Relaxed surfaces of LiEr3Ir2 (P-3m1)

Miller indices refer to the conventional cell with roughly a = 4.8 Å, c = 12.0 Å. A slab's termination, or an adsorbate's site, needn't be the most stable one. Unless it was free, the lattice is the bulk crystal's, which may come from another functional.

A (0001) slab (12 Er, 8 Ir and 4 Li atoms), relaxed in RPBE with the first 13 atoms held:
24
Lattice="4.8635 0 0 0 8.4237 0 0 0 27.3945" pbc="T T F"
Li 2.432 1.273 6.324
Er 0 2.995 7.488
Er 2.432 6.816 7.46
Ir 0 8.422 8.496
Ir 2.432 4.201 8.64
Er 2.432 1.364 9.412
Er 0 5.653 9.521
Li 0 2.808 10.535
Li 2.432 7.02 10.535
Er 0 0 11.585
Er 2.432 4.212 11.585
Ir 2.432 1.404 12.43
Ir 0 5.616 12.43
Er 0 2.82 13.563
Er 2.432 7.006 13.615
Ir 0 0.008 14.576
Ir 2.432 4.207 14.555
Er 2.432 1.377 15.45
Er 0 5.646 15.513
Ir 0 2.829 16.402
Ir 2.432 6.998 16.568
Er 0 0.165 17.404
Er 2.432 4.076 17.35
Li 0 5.722 18.522

A (0001) slab (12 Er, 8 Ir and 4 Li atoms), relaxed in RPBE with the first 13 atoms held:
24
Lattice="4.8635 0 0 0 8.4237 0 0 0 27.3945" pbc="T T F"
Li 0 5.712 6.39
Er 0 0.152 7.518
Er 2.432 4.083 7.571
Ir 2.432 6.998 8.356
Ir 0 2.826 8.496
Er 0 5.648 9.408
Er 2.432 1.371 9.453
Ir 0 0 10.375
Ir 2.432 4.212 10.375
Er 0 2.808 11.313
Er 2.432 7.02 11.313
Ir 2.432 1.404 12.465
Ir 0 5.616 12.465
Er 0 0.018 13.346
Er 2.432 4.194 13.314
Li 0 2.816 14.369
Li 2.432 7.017 14.369
Er 0 5.654 15.376
Er 2.432 1.367 15.5
Ir 2.432 4.203 16.26
Ir 0 -0.001 16.41
Er 0 2.999 17.416
Er 2.432 6.817 17.442
Li 2.432 1.274 18.587

A (0001) slab with H added as an adsorbate (24 Er, 1 H, 16 Ir and 8 Li atoms), relaxed in RPBE with the first 26 atoms held:
49
Lattice="4.8635 8.4237 0 -4.8635 8.4237 0 0 0 27.3945" pbc="T T F"
Li -2.432 9.696 6.324
Li 2.432 9.696 6.324
Er 0 2.995 7.488
Er -2.432 6.816 7.46
Er 2.432 6.816 7.46
Er 0 11.419 7.488
Ir 0 8.422 8.496
Ir 0 16.846 8.496
Ir -2.432 12.625 8.64
Ir 2.432 12.625 8.64
Er -2.432 9.787 9.412
Er 2.432 9.787 9.412
Er 0 5.653 9.521
Er 0 14.077 9.521
Li 0 2.808 10.535
Li -2.432 7.02 10.535
Li 2.432 7.02 10.535
Li 0 11.232 10.535
Er 0 0 11.585
Er -2.432 4.212 11.585
Er 2.432 4.212 11.585
Er 0 8.424 11.585
Ir 0 5.616 12.43
Ir -2.432 9.828 12.43
Ir 2.432 9.828 12.43
Ir 0 14.04 12.43
Er 0.004 2.814 13.561
Er -2.432 7 13.607
Er 2.432 6.996 13.602
Er -0.004 11.238 13.561
Ir -2.432 4.244 14.597
Ir 0.004 8.416 14.579
Ir 4.86 8.416 14.579
Ir -2.432 12.603 14.565
Er 2.432 9.809 15.401
Er 0.016 5.613 15.506
Er -2.432 9.773 15.459
Er -0.016 14.037 15.506
Ir 0.006 2.796 16.406
Ir -0.006 11.22 16.406
Ir -2.432 6.898 16.6
Ir 2.432 6.983 16.558
Er 0.095 8.569 17.397
Er 4.768 8.569 17.397
Er 2.432 12.433 17.386
Er -2.432 12.465 17.363
H -2.432 8.242 17.631
Li 0.006 5.682 18.496
Li -0.006 14.106 18.496

A (0001) slab with H added as an adsorbate (24 Er, 1 H, 16 Ir and 8 Li atoms), relaxed in RPBE with the first 26 atoms held:
49
Lattice="4.8635 8.4237 0 -4.8635 8.4237 0 0 0 27.3945" pbc="T T F"
Li 0 5.712 6.39
Li 0 14.136 6.39
Er 0 0.152 7.518
Er 0 8.575 7.518
Er -2.432 12.507 7.571
Er 2.432 12.507 7.571
Ir -2.432 6.998 8.356
Ir 2.432 6.998 8.356
Ir 0 2.826 8.496
Ir 0 11.25 8.496
Er 0 5.648 9.408
Er 0 14.071 9.408
Er -2.432 9.795 9.453
Er 2.432 9.795 9.453
Ir 0 0 10.375
Ir -2.432 4.212 10.375
Ir 2.432 4.212 10.375
Ir 0 8.424 10.375
Er 0 2.808 11.313
Er -2.432 7.02 11.313
Er 2.432 7.02 11.313
Er 0 11.232 11.313
Ir 0 5.616 12.465
Ir -2.432 9.828 12.465
Ir 2.432 9.828 12.465
Ir 0 14.04 12.465
Er 0 0.017 13.341
Er 0 8.442 13.341
Er -2.433 12.62 13.309
Er 2.433 12.62 13.309
Li 0 2.832 14.374
Li -2.432 7.013 14.381
Li 2.432 7.013 14.381
Li 0 11.17 14.416
Er 0 14.049 15.338
Er 0 5.655 15.404
Er -2.438 9.794 15.491
Er 2.438 9.794 15.491
Ir -2.424 4.202 16.256
Ir 2.424 4.202 16.256
Ir 0 16.811 16.403
Ir 0 8.46 16.458
Er 0 2.991 17.422
Er 0 11.404 17.399
Er -2.518 6.791 17.453
Er 2.518 6.791 17.453
H 0 7.081 17.496
Li -2.441 9.695 18.548
Li 2.441 9.695 18.548

A (0001) slab with H added as an adsorbate (24 Er, 1 H, 16 Ir and 8 Li atoms), relaxed in RPBE with the first 26 atoms held:
49
Lattice="4.8635 8.4237 0 -4.8635 8.4237 0 0 0 27.3945" pbc="T T F"
Li 0 5.712 6.39
Li 0 14.136 6.39
Er 0 0.152 7.518
Er 0 8.575 7.518
Er -2.432 12.507 7.571
Er 2.432 12.507 7.571
Ir -2.432 6.998 8.356
Ir 2.432 6.998 8.356
Ir 0 2.826 8.496
Ir 0 11.25 8.496
Er 0 5.648 9.408
Er 0 14.071 9.408
Er -2.432 9.795 9.453
Er 2.432 9.795 9.453
Ir 0 0 10.375
Ir -2.432 4.212 10.375
Ir 2.432 4.212 10.375
Ir 0 8.424 10.375
Er 0 2.808 11.313
Er -2.432 7.02 11.313
Er 2.432 7.02 11.313
Er 0 11.232 11.313
Ir 0 5.616 12.465
Ir -2.432 9.828 12.465
Ir 2.432 9.828 12.465
Ir 0 14.04 12.465
Er -0.003 0.02 13.329
Er -2.417 4.202 13.319
Er 2.42 4.205 13.297
Er 0.007 8.432 13.333
Li 0.027 2.828 14.403
Li -2.43 7.03 14.382
Li 2.479 7.07 14.403
Li -0.013 11.225 14.37
Er 0.007 14.043 15.338
Er -0.002 5.667 15.412
Er -2.411 9.791 15.508
Er 2.434 9.842 15.494
Ir -2.425 12.634 16.212
Ir -2.404 4.205 16.306
Ir 0.016 8.431 16.395
Ir 4.831 8.407 16.379
Er -2.529 6.843 17.444
Er 2.528 6.869 17.413
Er -0.062 11.422 17.444
Er 0.133 3.011 17.464
H -3.795 9.095 17.509
Li 2.503 9.865 18.538
Li -0.052 8.416 18.979

A (0001) slab (24 Er, 16 Ir and 8 Li atoms), relaxed in RPBE with the first 26 atoms held:
48
Lattice="4.8635 8.4237 0 -4.8635 8.4237 0 0 0 27.3945" pbc="T T F"
Li -2.432 9.696 6.324
Li 2.432 9.696 6.324
Er 0 2.995 7.488
Er -2.432 6.816 7.46
Er 2.432 6.816 7.46
Er 0 11.419 7.488
Ir 0 8.422 8.496
Ir 0 16.846 8.496
Ir -2.432 12.625 8.64
Ir 2.432 12.625 8.64
Er -2.432 9.787 9.412
Er 2.432 9.787 9.412
Er 0 5.653 9.521
Er 0 14.077 9.521
Li 0 2.808 10.535
Li -2.432 7.02 10.535
Li 2.432 7.02 10.535
Li 0 11.232 10.535
Er 0 0 11.585
Er -2.432 4.212 11.585
Er 2.432 4.212 11.585
Er 0 8.424 11.585
Ir 0 5.616 12.43
Ir -2.432 9.828 12.43
Ir 2.432 9.828 12.43
Ir 0 14.04 12.43
Er 0.001 2.817 13.564
Er -2.432 7.006 13.613
Er 2.432 7.006 13.612
Er -0.001 11.241 13.564
Ir 0 0.007 14.573
Ir 0 8.431 14.573
Ir -2.432 12.627 14.556
Ir 2.432 12.627 14.554
Er 2.432 9.799 15.447
Er 0 5.642 15.506
Er -2.432 9.798 15.45
Er 0 14.066 15.506
Ir 0 2.829 16.405
Ir 0 11.253 16.405
Ir -2.432 6.994 16.562
Ir 2.432 6.996 16.56
Er -2.432 12.497 17.349
Er 2.432 12.494 17.347
Er -0.002 0.158 17.399
Er 0.002 8.582 17.399
Li -0.004 5.705 18.499
Li 0.004 14.128 18.499

A (0001) slab with S added as an adsorbate (24 Er, 16 Ir, 8 Li and 1 S atoms), relaxed in RPBE with the first 26 atoms held:
49
Lattice="4.8635 8.4237 0 -4.8635 8.4237 0 0 0 27.3945" pbc="T T F"
Li 0 5.712 6.39
Li 0 14.136 6.39
Er 0 0.152 7.518
Er 0 8.575 7.518
Er -2.432 12.507 7.571
Er 2.432 12.507 7.571
Ir -2.432 6.998 8.356
Ir 2.432 6.998 8.356
Ir 0 2.826 8.496
Ir 0 11.25 8.496
Er 0 5.648 9.408
Er 0 14.071 9.408
Er -2.432 9.795 9.453
Er 2.432 9.795 9.453
Ir 0 0 10.375
Ir -2.432 4.212 10.375
Ir 2.432 4.212 10.375
Ir 0 8.424 10.375
Er 0 2.808 11.313
Er -2.432 7.02 11.313
Er 2.432 7.02 11.313
Er 0 11.232 11.313
Ir 0 5.616 12.465
Ir -2.432 9.828 12.465
Ir 2.432 9.828 12.465
Ir 0 14.04 12.465
Er 0.015 8.446 13.35
Er 4.849 8.446 13.35
Er -2.432 12.63 13.29
Er 2.432 12.607 13.324
Li 0.02 2.825 14.426
Li -2.432 7.016 14.358
Li 2.432 6.979 14.421
Li -0.02 11.249 14.426
Er -0.016 5.653 15.362
Er 0.016 14.076 15.362
Er -2.432 9.77 15.472
Er 2.432 9.802 15.535
Ir 2.432 4.265 16.194
Ir 2.432 12.632 16.288
Ir 0.002 8.423 16.413
Ir 4.862 8.423 16.413
Er -2.432 6.838 17.425
Er 0.059 3.005 17.511
Er 2.432 6.797 17.479
Er -0.059 11.428 17.511
Li 2.432 9.709 18.59
Li -2.432 9.666 18.79
S -2.432 12.009 18.815

A (0001) slab with S added as an adsorbate (24 Er, 16 Ir, 8 Li and 1 S atoms), relaxed in RPBE with the first 26 atoms held:
49
Lattice="4.8635 8.4237 0 -4.8635 8.4237 0 0 0 27.3945" pbc="T T F"
Li 0 5.712 6.39
Li 0 14.136 6.39
Er 0 0.152 7.518
Er 0 8.575 7.518
Er -2.432 12.507 7.571
Er 2.432 12.507 7.571
Ir -2.432 6.998 8.356
Ir 2.432 6.998 8.356
Ir 0 2.826 8.496
Ir 0 11.25 8.496
Er 0 5.648 9.408
Er 0 14.071 9.408
Er -2.432 9.795 9.453
Er 2.432 9.795 9.453
Ir 0 0 10.375
Ir -2.432 4.212 10.375
Ir 2.432 4.212 10.375
Ir 0 8.424 10.375
Er 0 2.808 11.313
Er -2.432 7.02 11.313
Er 2.432 7.02 11.313
Er 0 11.232 11.313
Ir 0 5.616 12.465
Ir -2.432 9.828 12.465
Ir 2.432 9.828 12.465
Ir 0 14.04 12.465
Er 0.001 0.014 13.328
Er -2.425 4.205 13.319
Er 2.424 4.204 13.318
Er 0 8.439 13.343
Li -0.001 2.817 14.432
Li -2.477 7.044 14.407
Li 2.469 7.043 14.401
Li -0.001 11.234 14.372
Er 0.004 5.682 15.374
Er -0.001 14.044 15.36
Er -2.429 9.811 15.484
Er 2.425 9.814 15.487
Ir 2.423 4.227 16.281
Ir 2.427 12.64 16.283
Ir 0.023 16.78 16.332
Ir 0.007 8.424 16.394
Er -0.026 11.366 17.424
Er -0.013 3.133 17.536
Er -2.444 6.815 17.45
Er 2.467 6.839 17.461
Li -2.64 9.747 18.741
Li 2.508 9.812 18.753
S -0.081 0.806 18.905

A (0001) slab with S added as an adsorbate (24 Er, 16 Ir, 8 Li and 1 S atoms), relaxed in RPBE with the first 26 atoms held:
49
Lattice="4.8635 8.4237 0 -4.8635 8.4237 0 0 0 27.3945" pbc="T T F"
Li -2.432 9.696 6.324
Li 2.432 9.696 6.324
Er 0 2.995 7.488
Er -2.432 6.816 7.46
Er 2.432 6.816 7.46
Er 0 11.419 7.488
Ir 0 8.422 8.496
Ir 0 16.846 8.496
Ir -2.432 12.625 8.64
Ir 2.432 12.625 8.64
Er -2.432 9.787 9.412
Er 2.432 9.787 9.412
Er 0 5.653 9.521
Er 0 14.077 9.521
Li 0 2.808 10.535
Li -2.432 7.02 10.535
Li 2.432 7.02 10.535
Li 0 11.232 10.535
Er 0 0 11.585
Er -2.432 4.212 11.585
Er 2.432 4.212 11.585
Er 0 8.424 11.585
Ir 0 5.616 12.43
Ir -2.432 9.828 12.43
Ir 2.432 9.828 12.43
Ir 0 14.04 12.43
Er 0.008 2.819 13.571
Er -2.432 7.015 13.615
Er 2.432 7.01 13.57
Er -0.008 11.243 13.571
Ir -2.432 4.227 14.553
Ir 0.019 8.426 14.58
Ir 4.844 8.426 14.579
Ir -2.432 12.628 14.573
Er -2.431 9.793 15.447
Er 2.432 9.832 15.441
Er 0.006 5.637 15.5
Er -0.005 14.06 15.5
Ir -0.005 2.824 16.417
Ir 0.004 11.246 16.418
Ir 2.438 7.062 16.506
Ir -2.43 7.021 16.551
Er -0.008 0.158 17.41
Er 0.013 8.579 17.412
Er -2.434 12.414 17.426
Er 2.429 12.556 17.356
Li 0.154 5.658 18.689
Li -0.18 14.091 18.685
S 2.415 6.279 18.939

A (0001) slab (24 Er, 16 Ir and 8 Li atoms), relaxed in RPBE with the first 26 atoms held:
48
Lattice="4.8635 8.4237 0 -4.8635 8.4237 0 0 0 27.3945" pbc="T T F"
Li 0 5.712 6.39
Li 0 14.136 6.39
Er 0 0.152 7.518
Er 0 8.575 7.518
Er -2.432 12.507 7.571
Er 2.432 12.507 7.571
Ir -2.432 6.998 8.356
Ir 2.432 6.998 8.356
Ir 0 2.826 8.496
Ir 0 11.25 8.496
Er 0 5.648 9.408
Er 0 14.071 9.408
Er -2.432 9.795 9.453
Er 2.432 9.795 9.453
Ir 0 0 10.375
Ir -2.432 4.212 10.375
Ir 2.432 4.212 10.375
Ir 0 8.424 10.375
Er 0 2.808 11.313
Er -2.432 7.02 11.313
Er 2.432 7.02 11.313
Er 0 11.232 11.313
Ir 0 5.616 12.465
Ir -2.432 9.828 12.465
Ir 2.432 9.828 12.465
Ir 0 14.04 12.465
Er 0 0.02 13.344
Er 0 8.444 13.344
Er -2.432 12.62 13.311
Er 2.432 12.62 13.311
Li 0.001 2.819 14.378
Li -2.432 7.02 14.366
Li 2.432 7.02 14.368
Li -0.001 11.243 14.378
Er 0 5.656 15.371
Er 0 14.08 15.371
Er -2.432 9.794 15.504
Er 2.432 9.796 15.502
Ir -2.432 12.632 16.261
Ir 2.432 12.63 16.263
Ir 0 -0.001 16.403
Ir 0 8.423 16.403
Er 0.002 3.015 17.425
Er -2.432 6.82 17.441
Er 2.432 6.823 17.442
Er -0.002 11.438 17.425
Li -2.432 9.7 18.604
Li 2.432 9.709 18.594
